Relaxed structures: R3m InSe(0001) on R3m CsGeI3(11-20)

11 cells of InSe(0001) on 3 of CsGeI3(11-20), with [41-50] along [0001]; the film is strained by +1.9% and −3.3% in the plane and +0.6% along its normal. The learned potential PET-MAD placed the film on the substrate, for up to three pairs of terminations. DFT then relaxed up to 6 Å on each side of the interface, with the rest of the substrate held and the rest of the film rigid, and the same atoms of each slab alone.

The interface (18 Cs, 18 Ge, 54 I, 66 In and 66 Se atoms), relaxed in r2SCAN+rVV10:
222
Lattice="6.1884 8.5009 0 -11.6775 8.5009 0 0 0 64" pbc="T T F"
I -2.783 2.799 7.129
I -8.505 11.3 7.129
I -2.55 11.3 7.129
Ge -8.494 9.095 8.72
Ge -2.538 9.095 8.72
Ge 3.417 9.095 8.72
I -5.778 8.534 8.805
I 0.177 8.534 8.805
I 6.132 8.534 8.805
Cs -5.792 4.217 9.283
Cs 0.163 4.217 9.283
Cs -5.559 12.718 9.283
I -2.81 6.309 11.034
I 3.145 6.309 11.034
I -2.577 14.809 11.034
I -8.642 10.466 11.099
I -2.686 10.466 11.099
I 3.269 10.466 11.099
I 0.064 4.215 13.14
Ge -2.679 4.501 13.14
Ge 3.276 4.501 13.14
Cs -5.724 8.499 13.14
Cs 0.231 8.499 13.14
Cs 6.187 8.499 13.14
I -5.659 12.716 13.14
I 0.297 12.716 13.14
Ge -2.446 13.002 13.14
I -2.829 6.321 15.206
I 3.126 6.321 15.206
I -8.668 10.571 15.244
I -2.713 10.571 15.244
I 3.243 10.571 15.244
I -2.596 14.822 15.206
Cs 0.115 4.248 17.31
I -5.775 8.465 17.31
I 0.18 8.465 17.31
I 6.135 8.465 17.31
Ge -8.518 8.751 17.31
Ge -2.562 8.751 17.31
Ge 3.393 8.751 17.31
Cs -5.607 12.749 17.31
Cs 0.348 12.749 17.31
I -2.829 6.321 19.414
I 3.126 6.321 19.414
I -8.668 10.571 19.376
I -2.713 10.571 19.376
I 3.243 10.571 19.376
I -2.596 14.822 19.414
I 0.064 4.215 21.48
Ge -2.679 4.501 21.48
Ge 3.276 4.501 21.48
Cs -5.724 8.499 21.48
Cs 0.231 8.499 21.48
Cs 6.187 8.499 21.48
I -5.659 12.716 21.48
I 0.297 12.716 21.48
Ge -2.446 13.002 21.48
I -2.829 6.321 23.546
I 3.126 6.321 23.546
I -2.596 14.822 23.546
I -8.668 10.571 23.584
I -2.713 10.571 23.584
I 3.243 10.571 23.584
Cs 0.115 4.248 25.649
I -5.775 8.465 25.649
I 0.18 8.465 25.649
I 6.135 8.465 25.649
Ge -8.518 8.751 25.649
Ge -2.562 8.751 25.649
Ge 3.393 8.751 25.649
Cs -5.607 12.749 25.649
Cs 0.348 12.749 25.649
I -2.822 6.145 27.599
I 3.142 6.148 27.614
I -2.606 14.661 27.623
I -2.684 10.572 27.746
I -8.616 10.548 27.753
I 3.23 10.543 27.752
Cs 0.031 0.073 29.482
Cs 0.23 8.536 29.49
Cs -5.594 8.571 29.521
I 0.055 4.277 29.951
Ge -2.657 4.784 29.969
I -5.923 4.407 30.058
Ge 3.278 4.914 30.054
I -5.685 12.915 30.111
Ge -2.438 13.474 30.082
I 3.217 7.237 31.444
I -8.615 7.317 31.44
I -2.63 7.013 31.481
Se 0.498 2.984 34.538
Se -3.242 4.519 34.548
Se 0.076 6.843 34.533
Se -7.432 9.926 34.539
Se -0.371 10.703 34.54
Se -4.113 12.261 34.533
Se 3.825 5.265 34.581
Se -6.966 6.048 34.577
Se -3.705 8.428 34.614
Se 3.375 9.185 34.589
Se -4.583 16.125 34.566
In -5.537 4.255 35.849
In 1.502 5.047 35.834
In -2.236 6.598 35.817
In 4.799 7.359 35.848
In 1.054 8.907 35.841
In -9.746 9.693 35.831
In -6.41 11.979 35.845
In -3.113 14.329 35.821
In -1.798 2.749 35.854
In -6.018 8.137 35.861
In -2.671 10.496 35.853
In -1.807 2.732 38.632
In -5.554 4.271 38.629
In 1.5 5.048 38.622
In -2.244 6.592 38.613
In 4.812 7.366 38.628
In -5.996 8.14 38.635
In 1.065 8.912 38.626
In -9.739 9.686 38.622
In -2.678 10.463 38.632
In -6.424 11.999 38.628
In -3.117 14.322 38.616
Se 0.499 2.979 39.906
Se -3.248 4.525 39.906
Se 3.811 5.298 39.906
Se -6.996 6.071 39.906
Se 0.064 6.843 39.906
Se -3.684 8.389 39.906
Se 3.375 9.162 39.906
Se -7.431 9.935 39.906
Se -0.372 10.707 39.906
Se -4.119 12.253 39.906
Se -4.555 16.117 39.906
Se -0.468 0.919 43.03
Se -0.903 4.783 43.03
Se -4.651 6.329 43.03
Se 2.408 7.101 43.03
Se -8.398 7.874 43.03
Se -1.339 8.647 43.03
Se -5.086 10.193 43.03
Se 1.973 10.965 43.03
Se -8.834 11.738 43.03
Se -1.775 12.511 43.03
Se -5.522 14.057 43.03
In 0.534 2.988 44.314
In -3.213 4.533 44.314
In 3.846 5.306 44.314
In -6.96 6.079 44.314
In 0.099 6.852 44.314
In -3.649 8.397 44.314
In 3.411 9.17 44.314
In -7.396 9.943 44.314
In -0.337 10.716 44.314
In -4.084 12.261 44.314
In -4.519 16.125 44.314
In 0.541 2.986 47.102
In -3.206 4.532 47.102
In 3.853 5.304 47.102
In -6.953 6.077 47.102
In 0.106 6.85 47.102
In -3.642 8.396 47.102
In 3.418 9.168 47.102
In -7.389 9.941 47.102
In -0.33 10.714 47.102
In -4.077 12.26 47.102
In -4.512 16.124 47.102
Se -0.46 0.919 48.386
Se -0.895 4.782 48.386
Se -4.643 6.328 48.386
Se 2.417 7.101 48.386
Se -8.39 7.874 48.386
Se -1.331 8.647 48.386
Se -5.078 10.192 48.386
Se 1.981 10.965 48.386
Se -8.825 11.738 48.386
Se -1.766 12.511 48.386
Se -5.514 14.056 48.386
Se -1.862 2.722 51.51
Se -5.61 4.268 51.51
Se 1.449 5.041 51.51
Se -2.298 6.586 51.51
Se 4.761 7.359 51.51
Se -6.045 8.132 51.51
Se 1.014 8.905 51.51
Se -9.792 9.677 51.51
Se -2.733 10.45 51.51
Se -6.481 11.996 51.51
Se -3.169 14.314 51.51
In -0.425 0.927 52.794
In -0.86 4.791 52.794
In -4.607 6.337 52.794
In 2.452 7.109 52.794
In -8.355 7.882 52.794
In -1.295 8.655 52.794
In -5.043 10.201 52.794
In 2.016 10.973 52.794
In -8.79 11.746 52.794
In -1.731 12.519 52.794
In -5.478 14.065 52.794
In -0.427 0.924 55.583
In -0.862 4.788 55.583
In -4.61 6.334 55.583
In 2.45 7.107 55.583
In -8.357 7.879 55.583
In -1.298 8.652 55.583
In -5.045 10.198 55.583
In 2.014 10.971 55.583
In -8.793 11.743 55.583
In -1.733 12.516 55.583
In -5.481 14.062 55.583
Se -1.864 2.721 56.869
Se -5.611 4.267 56.869
Se 1.448 5.04 56.869
Se -2.299 6.585 56.869
Se 4.76 7.358 56.869
Se -6.047 8.131 56.869
Se 1.013 8.904 56.869
Se -9.794 9.677 56.869
Se -2.735 10.45 56.869
Se -6.482 11.995 56.869
Se -3.17 14.313 56.869

The strained slab of R3m InSe(0001) alone (66 In and 66 Se atoms), relaxed in r2SCAN+rVV10:
132
Lattice="6.1884 8.5009 0 -11.6775 8.5009 0 0 0 35.84" pbc="T T F"
Se 0.497 2.98 6.762
Se -3.25 4.527 6.762
Se 3.809 5.3 6.76
Se -6.997 6.072 6.761
Se 0.063 6.845 6.762
Se -3.685 8.39 6.76
Se 3.374 9.161 6.76
Se -7.433 9.934 6.761
Se -0.375 10.707 6.761
Se -4.122 12.253 6.762
Se -4.556 16.118 6.762
In -1.812 2.729 8.046
In -5.56 4.275 8.046
In 1.5 5.048 8.046
In -2.247 6.596 8.047
In 4.813 7.367 8.046
In -5.994 8.139 8.046
In 1.065 8.914 8.046
In -9.742 9.686 8.046
In -2.684 10.459 8.046
In -6.432 12.004 8.046
In -3.118 14.322 8.046
In -1.81 2.733 10.835
In -5.557 4.278 10.835
In 1.501 5.051 10.836
In -2.246 6.597 10.836
In 4.813 7.37 10.836
In -5.993 8.142 10.835
In 1.066 8.915 10.836
In -9.741 9.688 10.835
In -2.681 10.46 10.836
In -6.43 12.007 10.836
In -3.117 14.325 10.836
Se 0.498 2.983 12.117
Se -3.25 4.529 12.117
Se 3.81 5.301 12.117
Se -6.997 6.074 12.117
Se 0.062 6.847 12.117
Se -3.685 8.393 12.117
Se 3.374 9.165 12.117
Se -7.432 9.938 12.117
Se -0.373 10.711 12.117
Se -4.12 12.257 12.117
Se -4.556 16.121 12.117
Se -0.469 0.923 15.242
Se -0.905 4.787 15.242
Se -4.652 6.332 15.242
Se 2.407 7.105 15.242
Se -8.4 7.878 15.242
Se -1.34 8.651 15.242
Se -5.088 10.196 15.242
Se 1.972 10.969 15.242
Se -8.835 11.742 15.242
Se -1.776 12.515 15.242
Se -5.523 14.06 15.242
In 0.533 2.991 16.526
In -3.214 4.537 16.526
In 3.845 5.31 16.526
In -6.962 6.083 16.526
In 0.098 6.855 16.526
In -3.65 8.401 16.526
In 3.409 9.174 16.526
In -7.397 9.947 16.526
In -0.338 10.72 16.526
In -4.085 12.265 16.526
In -4.521 16.129 16.526
In 0.54 2.99 19.313
In -3.207 4.535 19.313
In 3.852 5.308 19.313
In -6.955 6.081 19.313
In 0.105 6.854 19.313
In -3.643 8.399 19.313
In 3.416 9.172 19.313
In -7.39 9.945 19.313
In -0.331 10.718 19.313
In -4.078 12.263 19.313
In -4.514 16.127 19.313
Se -0.461 0.922 20.597
Se -0.897 4.786 20.597
Se -4.644 6.332 20.597
Se 2.415 7.105 20.597
Se -8.391 7.878 20.597
Se -1.332 8.65 20.597
Se -5.079 10.196 20.597
Se 1.98 10.969 20.597
Se -8.827 11.742 20.597
Se -1.767 12.514 20.597
Se -5.515 14.06 20.597
Se -1.864 2.726 23.721
Se -5.611 4.271 23.721
Se 1.448 5.044 23.721
Se -2.299 6.59 23.721
Se 4.76 7.363 23.721
Se -6.047 8.136 23.721
Se 1.013 8.908 23.721
Se -9.794 9.681 23.721
Se -2.735 10.454 23.721
Se -6.482 11.999 23.721
Se -3.17 14.318 23.721
In -0.426 0.931 25.006
In -0.861 4.795 25.006
In -4.609 6.34 25.006
In 2.451 7.113 25.006
In -8.356 7.886 25.006
In -1.297 8.659 25.006
In -5.044 10.204 25.006
In 2.015 10.977 25.006
In -8.791 11.75 25.006
In -1.732 12.523 25.006
In -5.479 14.068 25.006
In -0.428 0.928 27.794
In -0.864 4.792 27.794
In -4.611 6.338 27.794
In 2.448 7.11 27.794
In -8.358 7.883 27.794
In -1.299 8.656 27.794
In -5.046 10.201 27.794
In 2.013 10.974 27.794
In -8.794 11.747 27.794
In -1.735 12.52 27.794
In -5.482 14.066 27.794
Se -1.865 2.725 29.08
Se -5.612 4.271 29.08
Se 1.447 5.043 29.08
Se -2.3 6.589 29.08
Se 4.759 7.362 29.08
Se -6.048 8.135 29.08
Se 1.011 8.908 29.08
Se -9.795 9.68 29.08
Se -2.736 10.453 29.08
Se -6.483 11.999 29.08
Se -3.171 14.317 29.08
